Relaxed point defects in AgGeSiP3 (Cm)

Each is one defect in a periodic cell, named by the atoms that it adds and removes. Nearby atoms may have rearranged, and its site needn't be the most stable one. Unless it was free, the lattice is the bulk crystal's, which may come from another functional.

One Ag vacancy (Ag8Ge9P27Si9, charge -1), loosely relaxed in r2SCAN:
53
Lattice="0 -11.2603 0 10.2999 0 5.0329 -8.8146 -5.6301 5.0558" pbc="T T T"
Ag -0.047 -7.499 0.029
P -0.615 -9.559 1.358
P -0.631 -5.583 1.45
P -0.65 -1.661 1.453
Ge -2.923 -5.657 1.677
Ge -2.906 -1.908 1.681
P -3.682 -11.291 2.882
P 2.703 -9.423 2.878
P -3.647 -7.553 2.884
P 2.714 -5.657 2.897
P -3.668 -3.792 2.912
P 2.69 -1.899 2.898
Si 0.459 -9.429 3.268
Si 0.482 -5.667 3.329
Si 0.448 -1.926 3.317
P -6.389 -13.201 4.588
P -0.014 -11.308 4.578
P 6.347 -9.451 4.565
P -6.385 -9.431 4.591
P 0.003 -7.56 4.564
P -6.451 -5.699 4.572
P 6.362 -5.687 4.578
P -0.009 -3.816 4.595
P 6.35 -1.932 4.587
Ag -2.464 -14.913 5.018
Ag 3.895 -13.016 5.001
Ag -2.469 -11.141 4.986
Ag 3.898 -9.273 4.981
Ag -2.449 -7.403 4.99
Ag 3.907 -5.51 5.013
Ag 10.264 -3.553 5.052
P -3.092 -13.077 6.513
P 3.259 -11.197 6.512
P -3.091 -9.332 6.519
P 3.276 -7.466 6.501
P -3.096 -5.597 6.508
P 3.267 -3.688 6.519
Ge -5.377 -13.165 6.715
Ge 0.976 -11.272 6.719
Ge -5.377 -9.397 6.724
Ge 7.41 -9.426 6.673
Ge 0.986 -7.5 6.734
Ge -5.396 -5.663 6.679
Ge 0.983 -3.803 6.755
P 0.262 -13.165 7.963
P 0.265 -9.397 7.965
P 0.3 -5.66 8.057
Si -1.968 -13.186 8.38
Si 4.393 -11.301 8.371
Si -1.968 -9.418 8.387
Si 4.417 -7.533 8.365
Si -1.949 -5.683 8.37
Si 4.4 -3.827 8.382

One Si vacancy (Ag9Ge9P27Si8, charge -4), loosely relaxed in r2SCAN:
53
Lattice="0 -11.2603 0 10.2999 0 5.0329 -8.8146 -5.6301 5.0558" pbc="T T T"
P -0.782 -9.343 1.45
P -0.665 -5.581 1.478
P -0.686 -1.792 1.479
Ge -2.968 -5.72 1.713
P -3.686 -11.282 2.812
P 2.641 -9.389 2.871
P 2.713 -5.646 2.893
P 2.71 -1.855 2.89
P -3.632 -3.836 2.987
P -3.59 -7.544 3.063
Si 0.403 -9.378 3.259
Si 0.473 -5.658 3.344
Si 0.478 -1.898 3.313
Si -5.826 -7.5 3.381
Si 6.842 -3.831 3.45
P 6.293 -9.852 4.038
P 6.448 -1.952 4.536
P -6.4 -13.193 4.574
P -0.025 -11.286 4.565
P -6.352 -9.427 4.603
P 0.013 -7.539 4.611
P 6.392 -5.85 4.55
P -6.417 -5.67 4.643
P 0.031 -3.788 4.602
Ag -2.514 -11.042 4.947
Ag 3.993 -9.279 4.923
Ag 3.999 -13.028 4.983
Ag 3.928 -5.581 5.019
Ag -2.475 -3.828 5.139
Ag -2.475 -7.128 5.22
P -3.106 -13.029 6.43
Ge 7.127 -9.339 6.425
P 3.249 -11.22 6.501
P 3.359 -7.535 6.534
P 3.355 -3.702 6.506
P -3.05 -9.265 6.573
Ge -5.212 -16.838 6.742
Ge -5.382 -13.16 6.707
Ge 0.961 -11.276 6.721
Ge -5.343 -9.365 6.746
Ge 7.302 -1.979 6.669
Ge 1.051 -7.434 6.772
Ge 1.062 -3.865 6.753
P -2.902 -5.445 7.084
P 0.045 -5.632 7.838
P 0.228 -13.208 7.899
P 0.255 -9.392 7.944
Si -2.035 -13.385 8.329
Si 4.42 -11.309 8.343
Si 4.435 -3.829 8.392
Ag 1.361 -16.736 9.922
Ag 1.43 -13.062 10.04
Ag 1.481 -9.248 10.065

One Si vacancy (Ag9Ge9P27Si8, charge -3, atomic moments summing to 0.6 μB), loosely relaxed in r2SCAN:
53
Lattice="0 -11.2603 0 10.2999 0 5.0329 -8.8146 -5.6301 5.0558" pbc="T T T"
P -0.697 -9.353 1.446
P -0.693 -1.793 1.449
P -0.662 -5.578 1.469
P -3.664 -11.293 2.831
P 2.678 -9.426 2.877
P 2.714 -5.658 2.88
P 2.695 -1.882 2.861
P -3.617 -7.522 3.002
P -3.649 -3.812 2.971
Si 0.446 -9.399 3.298
Si 0.47 -5.688 3.339
Si 0.463 -1.935 3.29
Si 6.846 -7.638 3.401
Si 6.849 -3.752 3.428
P 6.411 -9.542 4.46
P 6.383 -5.715 4.541
P 6.42 -1.895 4.514
P -6.368 -13.22 4.565
P -0.015 -11.32 4.563
P -6.366 -9.453 4.57
P -0.01 -7.562 4.617
P -6.453 -5.701 4.597
P 0.024 -3.818 4.593
Ag 3.981 -9.231 4.945
Ag 3.974 -13 4.951
Ag -2.52 -11.186 5.011
Ag 3.915 -5.534 5.005
Ag -2.501 -3.945 5.127
Ag -2.553 -7.133 5.196
P -3.067 -13.193 6.511
P 3.267 -11.201 6.48
P -3.053 -9.315 6.531
P 3.32 -7.496 6.507
P 3.337 -3.662 6.484
Ge 7.28 -9.337 6.597
Ge 7.3 -1.966 6.626
Ge -5.377 -13.19 6.713
Ge 0.976 -11.274 6.719
Ge -5.361 -9.392 6.712
Ge 7.337 -5.665 6.723
Ge -5.259 -5.644 6.674
Ge 1.053 -3.871 6.742
Ge 1.026 -7.402 6.773
P -2.975 -5.554 7.027
P 0.01 -5.615 7.816
P 0.26 -13.198 7.902
P 0.257 -9.372 7.923
Si 4.422 -11.318 8.328
Si 4.434 -7.523 8.373
Si 4.417 -3.85 8.362
Ag 1.336 -16.751 9.889
Ag 1.458 -13.034 10.033
Ag 1.469 -9.249 10.041

One Ge vacancy (Ag9Ge8P27Si9, charge -4), relaxed in r2SCAN:
53
Lattice="0 -11.2603 0 10.2999 0 5.0329 -8.8146 -5.6301 5.0558" pbc="T T T"
P -0.656 -9.337 1.505
P -0.641 -5.569 1.492
P -0.668 -1.8 1.52
Ge 3.37 -7.636 1.737
Ge -2.94 -5.643 1.708
Ge 3.355 -3.683 1.75
P 2.726 -9.653 2.655
P 2.638 -1.745 2.735
P -3.689 -11.274 2.875
P 2.71 -5.677 2.883
P -3.692 -3.77 2.942
P -3.688 -7.504 2.955
Si 0.608 -9.401 3.304
Si 0.543 -1.997 3.346
Si 0.496 -5.713 3.362
P -0.004 -11.328 4.542
P 6.375 -9.513 4.529
P 6.384 -1.929 4.528
P -6.351 -13.2 4.586
P -6.363 -9.395 4.593
P -0.054 -7.593 4.592
P 6.382 -5.737 4.57
P -0.043 -3.868 4.611
P -6.197 -5.649 4.744
Ag 3.871 -12.988 4.848
Ag 3.854 -9.321 4.823
Ag -8.69 -16.745 5.038
Ag -2.473 -11.101 5.006
Ag 3.898 -5.554 5.031
Ag -2.485 -15.022 5.106
Ag -2.514 -7.211 5.119
P -3.135 -13.061 6.52
P 3.282 -11.226 6.488
P -3.142 -9.291 6.536
P 3.318 -7.564 6.459
P 3.309 -3.648 6.467
Ge 1 -11.302 6.675
Ge 7.344 -9.353 6.688
Ge 1.041 -7.528 6.687
P -3.333 -5.513 6.686
Ge 1.04 -3.831 6.707
Ge 7.341 -1.923 6.687
P 0.261 -13.194 7.921
P 0.255 -9.425 7.919
P 0.367 -5.69 7.999
Si -1.904 -5.669 8.201
Si -1.977 -13.235 8.363
Si 4.383 -11.285 8.375
Si -1.982 -9.435 8.379
Si 4.347 -7.406 8.398
Si 4.352 -3.897 8.392
Ag 1.47 -13.035 10.048
Ag 1.459 -9.222 10.045

One Ge vacancy (Ag9Ge8P27Si9, charge -3, atomic moments summing to 0.6 μB), relaxed in r2SCAN:
53
Lattice="0 -11.2603 0 10.2999 0 5.0329 -8.8146 -5.6301 5.0558" pbc="T T T"
P -0.644 -9.342 1.498
P -0.634 -5.568 1.474
P -0.657 -1.798 1.513
Ge -2.931 -9.356 1.681
Ge 3.339 -7.649 1.727
Ge -2.929 -5.64 1.695
Ge 3.333 -3.682 1.733
P 2.706 -9.651 2.67
P 2.644 -1.737 2.731
P -3.697 -11.269 2.887
P -3.689 -7.504 2.941
P 2.724 -5.675 2.873
P -3.709 -3.773 2.906
Si 0.593 -9.402 3.314
Si 0.505 -5.709 3.345
Si 0.543 -1.99 3.344
P -0.01 -11.33 4.549
P 6.377 -1.89 4.541
P -6.356 -13.205 4.575
P 6.378 -9.454 4.565
P -6.368 -9.39 4.58
P -0.052 -7.578 4.586
P 6.377 -5.678 4.554
P -0.04 -3.874 4.605
P -6.181 -5.645 4.744
Ag 3.85 -9.299 4.823
Ag 3.858 -12.976 4.854
Ag -8.673 -16.75 5.039
Ag -2.492 -11.204 5.042
Ag 3.896 -5.535 5.024
Ag -2.498 -3.882 5.088
Ag -2.515 -7.236 5.151
P -3.14 -13.187 6.502
P 3.283 -11.206 6.479
P -3.146 -9.328 6.506
P 3.318 -7.541 6.451
P 3.299 -3.637 6.458
Ge 1.003 -11.291 6.673
Ge 1.044 -7.513 6.683
P -3.352 -5.577 6.736
Ge 1.035 -3.813 6.705
Ge 7.359 -1.9 6.701
P 0.267 -13.178 7.924
P 0.269 -9.407 7.917
P 0.381 -5.673 8.006
Si -1.875 -5.665 8.279
Si -1.964 -13.207 8.368
Si 4.372 -11.283 8.373
Si -1.962 -9.398 8.363
Si 4.346 -7.399 8.392
Si 4.34 -3.898 8.381
Ag 1.471 -13.038 10.047
Ag 1.46 -9.219 10.042

One interstitial P atom (Ag9Ge9P28Si9, charge +1), loosely relaxed in r2SCAN:
55
Lattice="0 -11.2603 0 10.2999 0 5.0329 -8.8146 -5.6301 5.0558" pbc="T T T"
Ag -0.016 -11.189 0.028
P -0.611 -1.924 1.456
P -0.694 -9.465 1.636
P 0.285 -7.562 1.631
P -0.738 -5.61 1.56
Ge 3.436 -7.525 1.695
Ge 3.456 -0.012 1.704
P -3.599 -11.278 2.902
P 2.721 -5.658 2.919
P -3.648 -3.767 2.911
P 2.733 -1.909 2.904
P 2.735 -9.411 2.95
P -3.683 -7.512 2.974
Si 0.51 -5.796 3.408
Si 0.515 -1.958 3.351
Si 0.524 -9.448 3.511
P -6.177 -13.138 4.513
P 6.319 -5.702 4.549
P 0.007 -11.37 4.593
P -6.354 -9.455 4.602
P 6.355 -9.431 4.585
P -6.377 -5.65 4.633
P 0.029 -3.826 4.58
P 6.366 -1.945 4.574
P -0.022 -7.579 4.718
Ag -2.415 -14.887 5
Ag 3.931 -13.012 5
Ag -2.43 -11.152 5.03
Ag 3.89 -5.517 5.031
Ag 3.923 -9.233 5.052
Ag -2.473 -7.376 5.066
P -3.108 -13.087 6.503
P 3.31 -11.2 6.496
P -3.084 -9.335 6.518
P -3.079 -5.533 6.54
P 3.286 -3.683 6.507
P 3.257 -7.438 6.562
Ge 1.014 -11.29 6.695
Ge -5.36 -9.407 6.74
Ge 7.288 -9.368 6.737
Ge 7.222 -5.668 6.704
Ge 1.01 -3.8 6.706
Ge 7.385 -1.905 6.687
Ge 0.983 -7.53 6.82
P 0.178 -13.17 7.814
P 0.268 -9.452 7.973
P 0.266 -5.63 7.999
Si 4.498 -11.276 8.33
Si -2.005 -13.194 8.369
Si -1.961 -9.437 8.382
Si 4.383 -7.531 8.424
Si -1.961 -5.673 8.403
Si 4.43 -3.799 8.353
Ag 1.762 -12.482 9.399
Ag 1.491 -9.443 10.071

One interstitial P atom (Ag9Ge9P28Si9, charge -1), loosely relaxed in r2SCAN:
55
Lattice="0 -11.2603 0 10.2999 0 5.0329 -8.8146 -5.6301 5.0558" pbc="T T T"
Ag 0.163 -3.6 0.135
P -0.67 -5.651 1.33
P -0.605 -1.763 1.481
P -0.665 -9.335 1.563
Ge -2.892 -1.915 1.674
Ge 3.363 -11.098 1.779
P -3.714 -7.516 2.83
P 2.87 -5.446 2.752
P 2.789 -1.856 2.848
P -3.648 -11.307 2.904
P -3.665 -3.8 2.865
P 2.57 -9.191 3.036
Si 0.6 -5.367 3.06
Si 0.567 -1.927 3.324
Si 0.365 -9.533 3.478
P 1.344 -6.952 4.231
P 6.355 -5.767 4.516
P -0.015 -3.747 4.487
P -6.345 -13.199 4.585
P 0.032 -11.454 4.613
P 6.349 -9.494 4.582
P -6.259 -9.408 4.602
P -6.364 -5.654 4.625
P 6.418 -2.011 4.572
Ag -2.445 -14.942 4.949
P -0.394 -8.021 4.943
Ag 3.958 -13.056 4.981
Ag -2.437 -11.22 5.005
Ag -2.709 -7.131 4.953
Ag 3.963 -5.499 4.979
Ag 3.92 -9.285 5.08
P -2.816 -9.257 6.441
P -3.078 -13.126 6.487
P 3.304 -11.258 6.516
P 3.285 -3.724 6.485
Ge -5.092 -9.272 6.632
P 3.193 -7.448 6.551
Ge 7.365 -5.651 6.643
P -3.162 -5.464 6.606
Ge 0.999 -3.909 6.619
Ge -5.368 -13.077 6.728
Ge 7.363 -9.419 6.709
Ge 1.022 -11.397 6.763
Ge 0.91 -7.767 6.872
P 0.288 -13.32 7.919
P 0.249 -5.747 7.918
P 0.381 -9.629 8.19
Si -1.941 -13.256 8.346
Si 4.432 -11.309 8.378
Si -1.851 -9.512 8.4
Si 4.375 -7.542 8.369
Si -1.96 -5.718 8.396
Si 4.404 -3.819 8.359
Ag 1.468 -16.696 10.012
Ag 1.503 -13.15 10.014

One interstitial P atom (Ag9Ge9P28Si9, charge -3), loosely relaxed in r2SCAN:
55
Lattice="0 -11.2603 0 10.2999 0 5.0329 -8.8146 -5.6301 5.0558" pbc="T T T"
Ag 0.085 -11.056 0.063
Ag 0.056 -7.287 0.067
P -0.631 -9.244 1.54
P -0.641 -5.487 1.576
P -0.624 -1.744 1.599
Ge -2.912 -13.08 1.685
Ge 3.244 -3.684 1.885
P -3.708 -11.213 2.898
P -3.698 -7.508 2.858
P 2.6 -5.753 2.863
P -3.69 -3.722 2.856
P 2.579 -1.781 3.077
P 2.511 -10.845 3.163
P 2.419 -7.991 3.163
Si 0.676 -9.506 3.321
Si 0.421 -13.174 3.532
Si 0.48 -5.663 3.467
P 6.35 -9.407 4.513
P -6.306 -13.139 4.584
P -0.056 -7.586 4.631
P 6.372 -5.676 4.55
P -6.28 -5.582 4.56
P 6.375 -1.866 4.575
P -0.15 -11.28 4.696
P -6.362 -9.346 4.673
P -0.032 -3.81 4.67
Ag 3.87 -9.294 4.846
Ag -2.411 -14.905 4.904
Ag -2.493 -7.588 4.935
Ag 3.923 -5.557 4.944
Ag -2.566 -10.883 5.016
Ag 10.272 -3.535 5.047
Ag 3.961 -13.094 5.122
Ge -4.988 -16.158 6.382
Ge -5.02 -13.74 6.437
P -2.867 -12.972 6.394
P -2.844 -5.64 6.392
P 3.277 -7.502 6.536
P 3.25 -3.773 6.455
P 3.265 -11.209 6.566
P -3.28 -9.224 6.64
Ge 7.384 -9.376 6.677
Ge 0.99 -7.512 6.722
Ge 7.373 -5.615 6.694
Ge 0.998 -15.029 6.768
Ge 0.974 -11.265 6.759
P 0.248 -9.372 7.993
P 0.357 -5.649 8.049
P 0.356 -13.141 8.051
Si -1.887 -13.157 8.329
Si -1.89 -5.625 8.336
Si 4.372 -3.73 8.295
Si 4.376 -11.223 8.429
Si -1.993 -9.381 8.382
Si 4.389 -7.516 8.398

One interstitial P atom (Ag9Ge9P28Si9, charge -2, atomic moments summing to 0.6 μB), loosely relaxed in r2SCAN:
55
Lattice="0 -11.2603 0 10.2999 0 5.0329 -8.8146 -5.6301 5.0558" pbc="T T T"
Ag -0.014 -3.559 0.027
Ag 0.084 -11.075 0.072
Ag 0.065 -7.3 0.069
P -0.635 -9.249 1.526
P -0.628 -5.496 1.576
P -0.613 -1.755 1.59
Ge -2.903 -13.083 1.685
Ge 3.26 -3.697 1.912
P -3.679 -11.203 2.892
P -3.687 -7.494 2.857
P 2.6 -5.785 2.911
P -3.679 -3.714 2.868
P 2.478 -10.806 3.117
P 2.457 -8.002 3.135
P 2.579 -1.742 3.054
Si 0.637 -9.457 3.339
Si -5.893 -11.204 3.384
Si 0.423 -13.16 3.526
Si 0.469 -5.657 3.482
P 6.309 -9.397 4.521
P -6.288 -5.593 4.544
P -6.31 -13.137 4.555
P -0.083 -7.579 4.64
P 6.386 -5.665 4.562
P 6.384 -1.864 4.578
P -0.152 -11.27 4.69
P -6.349 -9.356 4.676
P -0.021 -3.795 4.676
Ag -2.397 -14.893 4.914
Ag 3.7 -9.372 4.911
Ag -2.513 -7.587 4.942
Ag -2.562 -10.865 5.018
Ag 3.944 -5.56 4.966
Ag 3.963 -1.901 5.073
Ge -4.975 -16.163 6.35
Ge -4.991 -13.742 6.385
P -2.854 -12.953 6.39
P -2.832 -5.634 6.395
P 3.271 -11.274 6.537
P 3.278 -7.509 6.526
P 3.241 -3.785 6.461
Ge 7.377 -9.355 6.666
P -3.27 -9.221 6.655
Ge 0.969 -7.508 6.728
Ge 7.386 -5.598 6.7
Ge 0.992 -15.021 6.78
Ge 0.957 -11.257 6.751
P 0.265 -9.366 8.003
P 0.352 -13.133 8.055
P 0.353 -5.64 8.058
Si -1.898 -13.149 8.338
Si 4.382 -3.732 8.286
Si -1.977 -9.377 8.39
Si 4.409 -7.532 8.403
Si -1.894 -5.614 8.351

One interstitial Ag atom (Ag10Ge9P27Si9, charge +1), loosely relaxed in r2SCAN:
55
Lattice="0 -11.2603 0 10.2999 0 5.0329 -8.8146 -5.6301 5.0558" pbc="T T T"
P -0.686 -9.429 1.458
P -0.693 -5.669 1.492
P -0.698 -1.909 1.487
Ge 3.373 -7.589 1.686
Ge 3.327 -3.859 1.714
Ge 3.364 -0.12 1.673
P -3.751 -11.304 2.851
P 2.682 -9.493 2.895
P -3.731 -7.592 2.879
P 2.646 -5.741 2.944
P 2.653 -1.985 2.934
P -3.7 -3.842 2.951
Si 0.458 -9.467 3.312
Si 6.822 -0.136 3.335
Si 6.823 -7.635 3.351
Si 0.425 -5.74 3.359
Si 6.814 -3.9 3.397
Si 0.451 -2.001 3.351
Ag -2.086 -12.718 4.253
P 6.301 -9.535 4.548
P -6.426 -13.265 4.611
P 0.027 -11.338 4.608
P -6.442 -9.51 4.618
P -0.036 -7.629 4.594
P -6.433 -5.773 4.594
P 6.316 -5.782 4.614
P -0.063 -3.881 4.624
P 6.286 -2.021 4.578
Ag -2.494 -10.241 4.878
Ag -2.462 -7.369 4.912
Ag 3.851 -13.072 5.037
Ag 3.86 -9.34 5.003
Ag 10.244 -7.474 5.019
Ag 3.869 -5.593 5.029
Ag 10.233 -3.734 5.034
Ag -2.607 -15.03 5.256
P 3.227 -11.259 6.535
P 3.227 -7.535 6.516
P -3.155 -5.69 6.536
P 3.252 -3.766 6.521
P -3.164 -12.92 6.595
Ge 7.323 -9.437 6.662
Ge 0.951 -7.609 6.734
Ge 7.329 -5.706 6.732
Ge 0.971 -3.853 6.742
Ge 7.3 -1.979 6.674
Ge 0.957 -11.342 6.782
P -3.257 -9.038 6.752
P 0.231 -13.244 7.975
P 0.215 -9.474 7.99
P 0.226 -5.74 7.958
Si 4.337 -11.367 8.405
Si 4.347 -7.632 8.38
Si 4.363 -3.872 8.395
Ag 1.426 -16.88 10.055

One interstitial Si atom (Ag9Ge9P27Si10, charge +2), loosely relaxed in r2SCAN:
55
Lattice="0 -11.2603 0 10.2999 0 5.0329 -8.8146 -5.6301 5.0558" pbc="T T T"
Si 0.38 -7.606 1.513
P -0.677 -1.909 1.468
P -0.728 -9.482 1.574
P -0.747 -5.655 1.588
Ge 3.466 -3.763 1.705
Ge 3.453 -0.038 1.712
Ge 3.461 -7.543 1.78
P -3.677 -11.303 2.908
P -3.707 -3.773 2.945
P 2.708 -1.911 2.929
P 2.764 -9.455 2.983
P -3.702 -7.544 2.971
P 2.771 -5.637 2.962
Si 0.481 -1.953 3.333
Si 0.544 -9.447 3.428
Si -5.929 -7.549 3.403
Si 0.573 -5.698 3.433
P -0.053 -11.344 4.55
P 6.326 -9.466 4.561
P -6.387 -9.449 4.65
P 6.32 -5.718 4.55
P -0.034 -3.812 4.592
P 6.326 -1.959 4.577
P -6.325 -13.174 4.668
P 0.007 -7.568 4.663
P -6.403 -5.688 4.656
Ag -2.474 -14.883 5.023
Ag 3.895 -12.998 5.027
Ag 10.258 -11.221 5.029
Ag -2.478 -11.094 5.006
Ag -2.437 -7.356 5.027
Ag 10.261 -3.764 5.048
Ag 3.919 -9.271 5.097
Ag 3.906 -5.5 5.087
P -3.1 -13.05 6.497
P 3.248 -11.217 6.549
P -3.081 -9.294 6.517
P -3.091 -5.555 6.524
P 3.257 -3.665 6.54
P 3.275 -7.444 6.558
Ge 0.941 -11.289 6.65
Ge 7.233 -9.402 6.711
Ge 7.184 -5.679 6.716
Ge 0.985 -3.819 6.714
Ge 7.322 -1.924 6.7
Ge 1.007 -7.546 6.795
P 0.162 -13.193 7.822
P 0.247 -9.458 7.971
P 0.247 -5.668 7.979
Si -2.021 -13.213 8.371
Si 4.418 -11.286 8.397
Si -1.981 -9.441 8.39
Si -1.98 -5.705 8.392
Si 4.359 -3.822 8.408
Ag 1.685 -12.194 9.387

One interstitial Si atom (Ag9Ge9P27Si10, charge +1, atomic moments summing to 0.4 μB), loosely relaxed in r2SCAN:
55
Lattice="0 -11.2603 0 10.2999 0 5.0329 -8.8146 -5.6301 5.0558" pbc="T T T"
P -0.681 -1.914 1.477
P -0.684 -9.486 1.564
Si 0.424 -7.61 1.563
P -0.741 -5.637 1.56
Ge 3.461 -3.767 1.7
Ge 3.447 -0.031 1.714
Ge 3.449 -7.54 1.762
P -3.676 -11.282 2.915
P -3.718 -3.76 2.946
P 2.704 -1.914 2.92
P 2.758 -9.446 2.989
P -3.696 -7.524 2.953
P 2.765 -5.643 2.959
Si 6.787 -7.569 3.316
Si 0.479 -1.963 3.343
Si 6.828 -0.05 3.345
Si 0.534 -9.459 3.445
Si 0.557 -5.787 3.388
P 6.314 -5.698 4.55
P -0.036 -11.361 4.563
P -6.373 -9.458 4.631
P 6.346 -9.44 4.586
P -0.009 -3.842 4.561
P 6.332 -1.944 4.585
P -6.376 -13.159 4.666
P -0.008 -7.591 4.662
P -6.398 -5.69 4.65
Ag -2.451 -14.902 5.012
Ag 3.894 -12.998 5.018
Ag 10.262 -11.247 5.016
Ag -2.465 -11.118 5.016
Ag -2.454 -7.367 5.027
Ag 10.28 -3.747 5.03
Ag 3.927 -9.262 5.102
Ag 3.9 -5.491 5.089
P -3.106 -13.073 6.495
P -3.085 -9.304 6.516
P -3.095 -5.559 6.531
P 3.247 -3.66 6.549
P 3.259 -11.215 6.551
P 3.249 -7.439 6.564
Ge 0.957 -11.288 6.67
Ge 7.295 -9.393 6.733
Ge 7.201 -5.656 6.712
Ge 0.971 -3.81 6.697
Ge 7.319 -1.905 6.718
Ge 0.969 -7.534 6.793
P 0.151 -13.185 7.814
P 0.248 -9.447 7.971
P 0.236 -5.645 7.978
Si 4.434 -11.314 8.395
Si -1.98 -9.428 8.387
Si 4.38 -7.554 8.424
Si 4.351 -3.805 8.416
Ag 1.622 -12.221 9.421

One interstitial Ge atom (Ag9Ge10P27Si9, charge +2), loosely relaxed in r2SCAN:
55
Lattice="0 -11.2603 0 10.2999 0 5.0329 -8.8146 -5.6301 5.0558" pbc="T T T"
Ge 0.5 -7.648 1.47
P -0.665 -1.909 1.47
P -0.716 -9.559 1.57
P -0.706 -5.601 1.572
Ge 3.475 -3.765 1.699
Ge 3.467 -0.047 1.705
Ge 3.507 -7.544 1.787
P -3.661 -11.298 2.906
P -3.677 -3.775 2.938
P 2.718 -1.917 2.928
P 2.766 -9.468 2.973
P -3.672 -7.543 2.956
P 2.771 -5.635 2.958
Si 0.492 -1.955 3.328
Si 0.535 -9.492 3.438
Si -5.9 -7.545 3.385
Si 0.563 -5.659 3.442
P -0.052 -11.365 4.567
P 6.349 -9.467 4.565
P -6.363 -9.443 4.635
P 0.014 -7.573 4.639
P -6.379 -5.69 4.642
P 6.35 -5.711 4.559
P -0.022 -3.796 4.611
P 6.344 -1.957 4.575
P -6.265 -13.176 4.654
Ag -2.464 -14.881 5.029
Ag 3.91 -12.998 5.025
Ag -2.477 -11.093 5.01
Ag -2.428 -7.358 5.023
Ag 3.938 -9.271 5.074
Ag 3.929 -5.506 5.074
P -3.059 -13.048 6.516
P 3.264 -11.212 6.541
P -3.073 -9.29 6.516
P 3.296 -7.447 6.542
P -3.079 -5.555 6.52
P 3.285 -3.669 6.532
Ge 0.957 -11.294 6.655
Ge 7.268 -9.404 6.71
Ge 7.241 -5.676 6.716
Ge 1.015 -3.818 6.726
Ge 7.338 -1.92 6.698
Ge 1.024 -7.543 6.766
P 0.2 -13.197 7.845
P 0.257 -9.445 7.947
P 0.26 -5.678 7.961
Si -1.982 -13.21 8.392
Si 4.436 -11.282 8.386
Si -1.967 -9.437 8.385
Si -1.966 -5.703 8.386
Si 4.391 -3.825 8.397
Ag 1.744 -12.1 9.338
Ag 1.471 -5.624 10.049
Ag 1.471 -9.346 10.063

One interstitial Ge atom (Ag9Ge10P27Si9, charge +1, atomic moments summing to 0.5 μB), loosely relaxed in r2SCAN:
55
Lattice="0 -11.2603 0 10.2999 0 5.0329 -8.8146 -5.6301 5.0558" pbc="T T T"
Ge 0.497 -7.655 1.526
P -0.659 -1.916 1.474
P -0.707 -9.569 1.583
P -0.708 -5.585 1.565
Ge 3.461 -0.038 1.704
Ge 3.484 -7.545 1.753
P -3.652 -11.277 2.909
P -3.67 -7.521 2.948
P 2.765 -5.646 2.95
P -3.686 -3.758 2.941
P 2.719 -1.921 2.912
P 2.75 -9.459 2.968
Si 0.494 -1.961 3.338
Si 0.551 -5.726 3.418
Si 0.519 -9.495 3.463
P -6.29 -13.149 4.623
P -0.027 -11.385 4.581
P -6.351 -9.451 4.614
P 6.358 -9.442 4.583
P 0.01 -7.584 4.629
P -6.377 -5.684 4.636
P 6.343 -5.7 4.564
P 0.004 -3.813 4.588
P 6.357 -1.944 4.58
Ag -2.442 -14.898 5.018
Ag 3.915 -13.005 5.01
Ag -2.459 -11.12 5.018
Ag -2.432 -7.367 5.024
Ag 3.933 -9.264 5.069
Ag 3.918 -5.504 5.071
P -3.072 -13.071 6.512
P 3.277 -11.213 6.531
P -3.07 -9.305 6.518
P 3.272 -7.447 6.548
P -3.08 -5.559 6.529
P 3.275 -3.67 6.536
Ge 0.977 -11.299 6.677
Ge -5.341 -9.405 6.747
Ge 7.305 -9.389 6.726
Ge 7.253 -5.651 6.719
Ge 1.002 -3.808 6.716
Ge 7.345 -1.902 6.713
Ge 0.989 -7.537 6.762
P 0.193 -13.191 7.848
P 0.262 -9.444 7.95
P 0.258 -5.659 7.965
Si -1.989 -13.199 8.387
Si 4.459 -11.302 8.37
Si -1.962 -9.435 8.387
Si 4.403 -7.545 8.409
Si -1.964 -5.68 8.396
Si 4.388 -3.803 8.398
Ag 1.698 -12.13 9.38
Ag 1.474 -5.632 10.048
Ag 1.488 -9.343 10.052

P in place of one Si atom (Ag9Ge9P28Si8, charge +1), relaxed in r2SCAN:
54
Lattice="0 -11.2603 0 10.2999 0 5.0329 -8.8146 -5.6301 5.0558" pbc="T T T"
P -0.639 -9.314 1.466
P -0.654 -5.57 1.453
P -0.642 -1.817 1.46
Ge 3.431 -11.263 1.697
Ge -2.913 -9.441 1.689
Ge -2.92 -1.918 1.676
P -3.663 -11.314 2.91
P 2.708 -9.394 2.916
P -3.667 -7.551 2.901
P 2.708 -5.65 2.899
P -3.675 -3.807 2.885
P 2.714 -1.901 2.899
Si 0.474 -9.431 3.337
Si 0.477 -5.677 3.314
Si 0.481 -1.908 3.325
P -6.384 -13.197 4.586
P -0.017 -11.319 4.586
P 6.359 -9.498 4.558
P -6.383 -9.443 4.589
P -0.022 -7.562 4.573
P -6.369 -5.688 4.599
P 6.348 -5.744 4.557
P -0.006 -3.813 4.563
P 6.337 -1.997 4.591
Ag -2.447 -14.858 4.966
Ag 3.903 -13.032 5.003
Ag -2.469 -11.137 5.016
Ag 3.924 -9.297 5.034
Ag -2.482 -7.363 5.034
Ag 3.912 -5.536 5.005
P -3.106 -13.082 6.498
P 3.286 -11.224 6.505
P -3.092 -9.308 6.513
P 3.258 -7.457 6.512
P 3.26 -3.729 6.502
P -3.044 -5.514 6.55
Ge -5.392 -13.147 6.72
Ge 0.997 -11.291 6.71
Ge -5.379 -9.402 6.716
Ge 0.964 -7.558 6.707
Ge 7.365 -5.676 6.688
Ge 0.98 -3.77 6.697
P 0.265 -13.173 7.945
P 0.261 -9.432 7.956
P 0.25 -5.661 7.965
Si -1.962 -13.208 8.351
Si 4.411 -11.307 8.375
Si -1.967 -9.464 8.383
Si 4.405 -7.56 8.376
P -1.954 -5.668 8.363
Si 4.399 -3.802 8.368
Ag 1.47 -13.013 10.042
Ag 1.472 -9.263 10.047
Ag 1.473 -16.764 10.051
